Relaxed crystal structures

Ca4AgO5 (I4/m), relaxed in r2SCAN:
{"group": "I4/m", "cell": {"a": 7.575, "c": 4.698}, "sites": [["Ag", "2a", 0, 0, 0], ["Ca", "8h", 0.2003, 0.3956, 0], ["O", "2b", 0, 0, 0.5], ["O", "8h", 0.3081, 0.1033, 0]]}

La2AgO4 (P21/c), relaxed in r2SCAN:
{"group": "P2_1/c", "cell": {"a": 3.694, "b": 9.397, "c": 6.273, "beta": 93.14}, "sites": [["Ag", "2a", 0, 0, 0], ["La", "4e", 0.448, 0.3211, 0.1149], ["O", "4e", 0.4052, 0.0553, 0.2788], ["O", "4e", -0.0541, 0.2124, 0.8931]]}

Li2AgO2 (Immm), relaxed in r2SCAN:
{"group": "Immm", "cell": {"a": 3.636, "b": 3.109, "c": 9.809}, "sites": [["Ag", "2a", 0, 0, 0], ["Li", "4i", 0, 0, 0.2835], ["O", "4j", 0.5, 0, 0.3461]]}

CaAgO2 (C2/m), relaxed in r2SCAN:
{"group": "C2/m", "cell": {"a": 6.316, "b": 3.22, "c": 6.21, "beta": 119.79}, "sites": [["Ca", "2a", 0, 0, 0], ["Ag", "2c", 0, 0, 0.5], ["O", "4i", 0.4332, 0, 0.2331]]}

AgZn3O4 (P42/mmc), relaxed in r2SCAN:
{"group": "P4_2/mmc", "cell": {"a": 3.241, "c": 19.1}, "sites": [["Ag", "2a", 0, 0, 0], ["Zn", "4h", 0.5, 0.5, 0.1316], ["Zn", "2e", 0, 0, 0.25], ["O", "4i", 0, 0.5, 0.0737], ["O", "4i", 0, 0.5, 0.3091]]}

Li4AgO3 (Pmmm), relaxed in r2SCAN:
{"group": "Pmmm", "cell": {"a": 3.406, "b": 3.153, "c": 7.325}, "sites": [["Ag", "1a", 0, 0, 0], ["Li", "2q", 0, 0, 0.3543], ["Li", "2t", 0.5, 0.5, 0.3314], ["O", "2r", 0, 0.5, 0.2064], ["O", "1d", 0.5, 0, 0.5]]}

AgAl2O4 (Pnnm), relaxed in r2SCAN:
{"group": "Pnnm", "cell": {"a": 4.395, "b": 14.854, "c": 3.056}, "sites": [["Ag", "2a", 0, 0, 0], ["Al", "4g", 0.2731, 0.1948, 0.5], ["O", "4g", 0.1462, 0.0871, 0.5], ["O", "4g", 0.464, 0.2247, 0]]}

Na2AgO2 (Immm), relaxed in r2SCAN:
{"group": "Immm", "cell": {"a": 4.478, "b": 3.241, "c": 10.087}, "sites": [["Ag", "2a", 0, 0, 0], ["Na", "4i", 0, 0, 0.3072], ["O", "4j", 0.5, 0, 0.358]]}

Li4AgO3 (Pmmm), relaxed in HSE06:
{"group": "Pmmm", "cell": {"a": 3.408, "b": 3.134, "c": 7.315}, "sites": [["Ag", "1a", 0, 0, 0], ["Li", "2q", 0, 0, 0.3543], ["Li", "2t", 0.5, 0.5, 0.3319], ["O", "2r", 0, 0.5, 0.2053], ["O", "1d", 0.5, 0, 0.5]]}

AgZn3O4 (P42/mnm), relaxed in r2SCAN:
{"group": "P4_2/mnm", "cell": {"a": 4.445, "c": 10.129}, "sites": [["Ag", "2a", 0, 0, 0], ["Zn", "2b", 0, 0, 0.5], ["Zn", "4d", 0, 0.5, 0.25], ["O", "8j", 0.2667, 0.2667, 0.1344]]}

Ca4AgO5 (C2/m), relaxed in r2SCAN:
{"group": "C2/m", "cell": {"a": 6, "b": 3.321, "c": 13.989, "beta": 102.04}, "sites": [["Ag", "2a", 0, 0, 0], ["Ca", "4i", 0.849, 0, 0.1965], ["Ca", "4i", 0.6173, 0, 0.3989], ["O", "4i", 0.4802, 0, 0.1034], ["O", "4i", 0.2353, 0, 0.298], ["O", "2c", 0, 0, 0.5]]}
